Relaxed point defects in Hf7ZrO16 (P-1)

Each is one defect in a periodic cell, named by the atoms that it adds and removes. Nearby atoms may have rearranged, and its site needn't be the most stable one. Unless it was free, the lattice is the bulk crystal's, which may come from another functional.

Cr in place of one Zr atom (CrHf28O64Zr3, charge +1, atomic moments summing to 0.9 μB), loosely relaxed in HSE06:
96
Lattice="5.1109 -3.9382 -7.9499 -6.3198 -8.2262 0.003 -5.5709 4.271 -7.9427" pbc="T T T"
O -1.179 -1.164 -15.067
O -4.44 -5.244 -14.995
O -7.058 -5.977 -13.988
O -3.572 -1.919 -13.946
Hf -3.624 -3.959 -13.647
Hf -0.449 0.108 -13.649
O -2.527 -5.716 -13.047
O 0.634 -1.625 -13.048
Hf -6.614 -5.011 -12.166
Hf -3.299 -0.969 -12.168
O -5.657 -7.059 -12.013
O -4.54 -4.73 -11.866
O -2.441 -2.987 -11.933
O -1.306 -0.677 -11.806
Hf -3.559 -6.791 -11.676
Hf -0.362 -2.725 -11.642
O -1.621 -7.448 -11.067
O 1.554 -3.359 -11.073
O -6.991 -3.325 -11.076
O -3.863 0.748 -11.142
O -7.644 -6.099 -10.806
O -4.457 -1.969 -10.813
Hf -6.507 -7.812 -10.197
Hf -3.368 -3.708 -10.18
O -6.474 0.059 -10.059
O -4.328 -8.186 -10.032
O -9.651 -4.056 -10.03
O -1.092 -4.117 -9.98
O -3.093 -5.773 -9.865
O 0.086 -1.698 -9.801
Zr -6.19 -2.055 -9.672
Hf -3.039 2.031 -9.691
Hf -0.869 -6.193 -9.643
Zr 2.308 -2.073 -9.65
O 0.259 -7.883 -9.1
O -5.101 -3.79 -9.087
O 3.43 -3.781 -9.052
O -1.945 0.305 -9.119
O -5.793 -6.527 -8.803
O -2.601 -2.476 -8.764
Hf -3.845 -7.172 -8.217
Hf -0.629 -3.085 -8.207
Hf -9.179 -3.001 -8.192
Hf -5.99 1.066 -8.195
O -8.229 -5.097 -8.082
O -2.891 -9.205 -8.02
O -5.042 -0.983 -8.042
O -1.793 -6.915 -7.899
O 0.23 -5.181 -7.851
O -3.896 1.302 -7.879
O 1.43 -2.862 -7.821
O -7.078 -2.798 -7.827
Hf -0.785 -8.841 -7.65
Hf -6.147 -4.847 -7.689
Hf -2.953 -0.757 -7.695
Hf 2.383 -4.877 -7.613
O -4.208 -5.483 -7.091
O -1.028 -1.418 -7.08
O -4.881 -8.249 -6.815
O -1.731 -4.239 -6.821
O -10.179 -4.082 -6.804
O -7.015 -0.019 -6.83
Hf -3.734 -9.938 -6.22
Zr -9.076 -5.843 -6.234
Cr -0.799 -5.659 -6.155
Hf -5.937 -1.72 -6.227
O -6.874 -6.236 -6.062
O -3.721 -2.142 -6.065
O -0.261 -7.61 -5.949
O -5.646 -3.823 -5.851
O -2.46 0.259 -5.875
O 2.931 -3.771 -5.83
Hf -3.5 -4.198 -5.694
Hf -0.262 -0.111 -5.692
O -2.278 -5.951 -5.219
O 0.053 -4.815 -5.056
O 0.822 -1.872 -5.135
O -3.005 -8.66 -4.818
O -8.307 -4.548 -4.829
O -5.14 -0.451 -4.836
Hf -6.395 -5.196 -4.24
Hf -3.221 -1.099 -4.247
O -5.449 -7.257 -4.072
O -2.251 -3.161 -4.109
O -4.251 -4.987 -3.911
O -1.123 -0.851 -3.853
Hf -3.369 -7.016 -3.674
Hf -0.199 -2.787 -3.648
O -7.411 -6.264 -2.844
O -4.236 -2.158 -2.841
Hf -6.301 -7.927 -2.203
Hf -3.132 -3.842 -2.243
O -2.848 -5.926 -1.885
O 0.342 -1.817 -1.91
O -2.36 -2.581 -0.852
O -5.529 -6.64 -0.844

Cr in place of one Zr atom (CrHf28O64Zr3, atomic moments summing to 1.8 μB), loosely relaxed in HSE06:
96
Lattice="5.1109 -3.9382 -7.9499 -6.3198 -8.2262 0.003 -5.5709 4.271 -7.9427" pbc="T T T"
O -1.2 -1.187 -15.061
O -4.389 -5.3 -15.031
O -7.076 -6.037 -14.002
O -3.673 -1.961 -13.998
Hf -3.634 -4.005 -13.636
Hf -0.471 0.085 -13.646
O -2.509 -5.738 -13.038
O 0.637 -1.629 -13.04
Hf -6.568 -5.001 -12.21
Hf -3.406 -0.971 -12.215
O -5.643 -7.064 -12.025
O -2.464 -2.988 -11.967
O -4.49 -4.778 -11.796
O -1.34 -0.677 -11.825
Hf -3.542 -6.802 -11.646
Hf -0.388 -2.708 -11.642
O 1.544 -3.354 -11.066
O -6.976 -3.35 -11.069
O -3.839 0.74 -11.126
O -1.607 -7.461 -11.037
O -7.641 -6.101 -10.821
O -4.461 -1.992 -10.803
Hf -6.515 -7.795 -10.209
Hf -3.349 -3.705 -10.18
O -9.646 -4.079 -10.051
O -6.485 0.041 -10.058
O -4.307 -8.175 -10.028
O -1.108 -4.096 -9.989
O -3.05 -5.785 -9.813
O 0.09 -1.673 -9.822
Zr -6.188 -2.066 -9.675
Zr 2.313 -2.067 -9.661
Hf -3.038 2.027 -9.711
Hf -0.853 -6.181 -9.613
O 0.268 -7.879 -9.071
O -5.073 -3.793 -9.069
O 3.431 -3.786 -9.06
O -1.93 0.323 -9.111
O -5.766 -6.526 -8.802
O -2.593 -2.441 -8.775
Hf -3.813 -7.163 -8.198
Hf -0.638 -3.057 -8.195
Hf -9.17 -3.04 -8.211
Hf -5.992 1.062 -8.215
O -8.214 -5.098 -8.078
O -2.859 -9.183 -8.029
O -5.037 -0.98 -8.048
O 0.223 -5.141 -7.9
O -3.896 1.302 -7.879
O -1.731 -6.883 -7.793
O -7.063 -2.812 -7.832
O 1.436 -2.835 -7.831
Hf -6.127 -4.847 -7.683
Hf -2.95 -0.734 -7.693
Hf -0.752 -8.886 -7.624
Hf 2.371 -4.876 -7.626
O -4.183 -5.48 -7.077
O -1.011 -1.369 -7.095
O -4.862 -8.24 -6.82
O -10.189 -4.106 -6.813
O -1.702 -4.097 -6.764
O -7.021 -0.027 -6.839
Hf -3.722 -9.941 -6.231
Zr -9.075 -5.834 -6.229
Cr -0.786 -5.641 -6.195
Hf -5.927 -1.713 -6.228
O -6.856 -6.228 -6.06
O -3.714 -2.118 -6.062
O 2.903 -3.791 -5.852
O -2.461 0.277 -5.866
O -0.226 -7.86 -5.842
O -5.631 -3.816 -5.847
Hf -3.46 -4.182 -5.688
Hf -0.249 -0.099 -5.692
O -2.255 -5.923 -5.192
O 0.858 -1.829 -5.127
O 0.126 -4.665 -4.977
O -2.973 -8.653 -4.846
O -8.295 -4.545 -4.822
O -5.146 -0.442 -4.831
Hf -6.375 -5.194 -4.233
Hf -3.221 -1.091 -4.238
O -5.428 -7.248 -4.076
O -2.279 -3.143 -4.087
O -4.249 -4.974 -3.897
O -1.119 -0.857 -3.879
Hf -3.338 -7.012 -3.701
Hf -0.183 -2.867 -3.732
O -7.405 -6.28 -2.857
O -4.248 -2.148 -2.825
Hf -6.295 -7.962 -2.224
Hf -3.131 -3.852 -2.244
O -2.845 -5.944 -1.895
O 0.334 -1.844 -1.93
O -5.525 -6.67 -0.852
O -2.363 -2.578 -0.862

Cr in place of one Zr atom (CrHf28O64Zr3, charge -1, atomic moments summing to 2.7 μB), loosely relaxed in HSE06:
96
Lattice="5.1109 -3.9382 -7.9499 -6.3198 -8.2262 0.003 -5.5709 4.271 -7.9427" pbc="T T T"
O -1.198 -1.191 -15.059
O -4.387 -5.308 -15.033
O -7.077 -6.044 -14.005
O -3.682 -1.964 -14.02
Hf -3.632 -4 -13.641
Hf -0.484 0.079 -13.643
O -2.505 -5.737 -13.036
O 0.639 -1.627 -13.037
Hf -6.573 -5.005 -12.207
Hf -3.466 -0.952 -12.231
O -5.644 -7.061 -12.024
O -2.478 -2.987 -11.984
O -4.489 -4.778 -11.797
O -1.346 -0.674 -11.828
Hf -3.543 -6.798 -11.643
Hf -0.402 -2.701 -11.644
O 1.537 -3.354 -11.066
O -3.812 0.743 -11.09
O -1.616 -7.458 -11.03
O -6.978 -3.373 -11.041
O -7.646 -6.105 -10.82
O -4.464 -2.002 -10.793
Hf -6.521 -7.799 -10.211
Hf -3.349 -3.698 -10.182
O -4.309 -8.175 -10.031
O -9.657 -4.093 -10.032
O -1.13 -4.084 -10.016
O -6.491 0.032 -10.046
O -3.051 -5.782 -9.81
O 0.087 -1.672 -9.826
Zr -6.191 -2.068 -9.673
Zr 2.311 -2.068 -9.666
Hf -3.041 2.033 -9.696
Hf -0.836 -6.162 -9.613
O 0.271 -7.874 -9.065
O -5.064 -3.79 -9.056
O 3.43 -3.783 -9.064
O -1.914 0.331 -9.085
O -5.764 -6.521 -8.809
O -2.585 -2.425 -8.789
Hf -3.814 -7.161 -8.202
Hf -0.642 -3.08 -8.188
Hf -9.172 -3.048 -8.214
Hf -5.992 1.067 -8.224
O -8.209 -5.095 -8.068
O -2.855 -9.178 -8.034
O 0.28 -5.106 -8.017
O -5.031 -0.982 -8.045
O -3.894 1.301 -7.868
O -1.732 -6.887 -7.8
O -7.062 -2.814 -7.83
O 1.441 -2.807 -7.825
Hf -6.12 -4.847 -7.675
Hf -2.944 -0.74 -7.685
Hf -0.748 -8.897 -7.633
Hf 2.356 -4.87 -7.638
O -4.19 -5.492 -7.072
O -1.009 -1.385 -7.075
O -4.862 -8.238 -6.825
O -10.192 -4.109 -6.812
O -1.72 -4.126 -6.811
O -7.022 -0.033 -6.846
Cr -0.813 -5.742 -6.274
Hf -3.72 -9.937 -6.23
Zr -9.073 -5.832 -6.224
Hf -5.919 -1.716 -6.228
O -6.857 -6.227 -6.055
O -3.708 -2.117 -6.059
O 2.906 -3.786 -5.863
O -2.46 0.281 -5.864
O -0.23 -7.885 -5.847
O -5.627 -3.816 -5.847
Hf -3.427 -4.209 -5.678
Hf -0.246 -0.098 -5.685
O -2.31 -5.896 -5.083
O 0.883 -1.8 -5.105
O 0.177 -4.604 -4.915
O -2.962 -8.65 -4.849
O -8.299 -4.537 -4.822
O -5.146 -0.435 -4.838
Hf -6.372 -5.187 -4.227
Hf -3.211 -1.092 -4.241
O -5.422 -7.24 -4.074
O -2.28 -3.129 -4.08
O -4.288 -4.939 -3.86
O -1.117 -0.845 -3.883
Hf -0.16 -2.931 -3.766
Hf -3.324 -6.981 -3.717
O -7.407 -6.282 -2.859
O -4.254 -2.149 -2.841
Hf -6.293 -7.983 -2.236
Hf -3.13 -3.851 -2.25
O -2.849 -5.946 -1.888
O 0.334 -1.854 -1.918
O -5.528 -6.676 -0.856
O -2.358 -2.573 -0.872

Cr in place of one Zr atom (CrHf28O64Zr3, charge -2, atomic moments summing to 3.5 μB), loosely relaxed in HSE06:
96
Lattice="5.1109 -3.9382 -7.9499 -6.3198 -8.2262 0.003 -5.5709 4.271 -7.9427" pbc="T T T"
O -4.384 -5.31 -15.056
O -1.217 -1.196 -15.047
O -7.094 -6.061 -14.014
O -3.713 -1.958 -14.011
Hf -3.651 -3.997 -13.651
Hf -0.499 0.077 -13.644
O -2.52 -5.735 -13.049
O 0.633 -1.625 -13.033
Hf -6.583 -5.004 -12.222
Hf -3.484 -0.912 -12.209
O -5.649 -7.053 -12.034
O -2.483 -2.983 -11.993
O -4.5 -4.765 -11.807
O -1.342 -0.66 -11.817
Hf -3.551 -6.788 -11.653
Hf -0.416 -2.699 -11.639
O -1.627 -7.449 -11.063
O 1.523 -3.359 -11.066
O -6.98 -3.378 -11.038
O -3.781 0.765 -11.013
O -7.648 -6.102 -10.818
O -4.482 -2.002 -10.797
Hf -6.529 -7.797 -10.215
Hf -3.349 -3.691 -10.195
O -4.32 -8.183 -10.046
O -9.658 -4.09 -10.022
O -1.153 -4.081 -10.027
O -6.491 0.036 -10.031
O -3.078 -5.769 -9.839
O 0.085 -1.668 -9.828
Zr -6.2 -2.066 -9.674
Zr 2.291 -2.082 -9.653
Hf -3.027 2.055 -9.666
Hf -0.85 -6.175 -9.631
O 0.284 -7.886 -9.081
O -5.061 -3.779 -9.051
O 3.412 -3.792 -9.064
O -1.893 0.353 -9.05
O -5.772 -6.505 -8.827
O -2.589 -2.391 -8.821
Hf -3.834 -7.186 -8.226
Hf -0.663 -3.1 -8.178
Hf -9.169 -3.045 -8.213
Hf -5.999 1.072 -8.215
O -8.206 -5.086 -8.052
O 0.281 -5.112 -8.096
O -2.9 -9.252 -8.034
O -1.793 -7.034 -7.983
O -5.034 -0.977 -8.041
O -7.062 -2.809 -7.83
O 1.416 -2.82 -7.804
O -3.897 1.304 -7.849
Hf -0.774 -8.917 -7.67
Hf -6.112 -4.844 -7.675
Hf -2.942 -0.736 -7.68
Hf 2.317 -4.877 -7.637
O -4.19 -5.51 -7.083
O -1.016 -1.383 -7.065
O -4.876 -8.243 -6.833
O -10.204 -4.112 -6.817
O -1.758 -4.078 -6.836
O -7.03 -0.031 -6.844
Cr -0.789 -5.811 -6.268
Hf -3.736 -9.947 -6.222
Zr -9.078 -5.831 -6.217
Hf -5.92 -1.715 -6.227
O -6.86 -6.225 -6.054
O -3.718 -2.105 -6.058
O -0.25 -7.964 -5.868
O -5.627 -3.818 -5.857
O 2.898 -3.788 -5.855
O -2.465 0.291 -5.856
Hf -3.402 -4.226 -5.688
Hf -0.251 -0.095 -5.683
O 0.889 -1.757 -5.066
O -2.347 -5.887 -5.037
O -2.965 -8.645 -4.855
O -8.308 -4.535 -4.829
O 0.273 -4.469 -4.82
O -5.158 -0.43 -4.838
Hf -6.373 -5.184 -4.227
Hf -3.215 -1.095 -4.243
O -5.435 -7.231 -4.07
O -2.272 -3.114 -4.077
O -1.13 -0.814 -3.87
O -4.313 -4.924 -3.838
Hf -3.339 -6.973 -3.712
Hf -0.147 -2.902 -3.72
O -7.423 -6.27 -2.851
O -4.257 -2.158 -2.86
Hf -3.133 -3.851 -2.26
Hf -6.309 -7.98 -2.238
O -2.847 -5.947 -1.885
O 0.331 -1.828 -1.872
O -5.535 -6.687 -0.861
O -2.365 -2.572 -0.87
